Relaxed crystal structures

Zn16Sn16As24N8Cl (P2), no spin, relaxed in r2SCAN:
{"group": "P2", "cell": {"a": 12.358, "b": 11.433, "c": 11.203, "beta": 116.51}, "sites": [["Zn", "2e", 0.1302, 1.0194, 0.8957], ["Zn", "2e", 0.1052, 0.4887, 0.9025], ["Zn", "2e", 0.1012, -0.006, 0.404], ["Zn", "2e", 0.111, 0.4829, 0.4165], ["Zn", "2e", 0.599, 0.2444, 0.9031], ["Zn", "2e", 0.6069, 0.7398, 0.9027], ["Zn", "2e", 0.6077, 0.2369, 0.4049], ["Zn", "2e", 0.6071, 0.7432, 0.406], ["Sn", "2e", 0.1169, 0.2078, 0.1988], ["Sn", "2e", 0.1374, 0.6781, 0.233], ["Sn", "2e", 0.12, 0.211, 0.6936], ["Sn", "2e", 0.1135, 0.7028, 0.696], ["Sn", "2e", 0.617, 0.4576, 0.1973], ["Sn", "2e", 0.6196, 0.9516, 0.1946], ["Sn", "2e", 0.61, 0.4507, 0.6946], ["Sn", "2e", 0.6138, 0.9546, 0.6994], ["As", "1a", 0, 0.3559, 0], ["As", "1a", 0, 0.7612, 0], ["As", "1b", 0, 0.3555, 0.5], ["As", "1b", 0, 0.8538, 0.5], ["As", "1c", 0.5, 0.6067, 0], ["As", "1c", 0.5, 0.1028, 0], ["As", "1d", 0.5, 0.6056, 0.5], ["As", "1d", 0.5, 0.1022, 0.5], ["As", "2e", 0.253, 0.3448, 0.3935], ["As", "2e", 0.2476, 0.8513, 0.3902], ["As", "2e", 0.2516, 0.3473, 0.8923], ["As", "2e", 0.2418, 0.8438, 0.8939], ["As", "2e", 0.7477, 0.5987, 0.3895], ["As", "2e", 0.7487, 0.0928, 0.391], ["As", "2e", 0.7442, 0.5889, 0.888], ["As", "2e", 0.7391, 0.1054, 0.8851], ["N", "2e", -0.0022, 0.107, 0.2554], ["N", "2e", 0.0018, 0.5857, 0.2619], ["N", "2e", 0.5066, 0.3468, 0.2525], ["N", "2e", 0.5022, 0.8474, 0.2486], ["Cl", "1a", 0, -0.0429, 0]]}
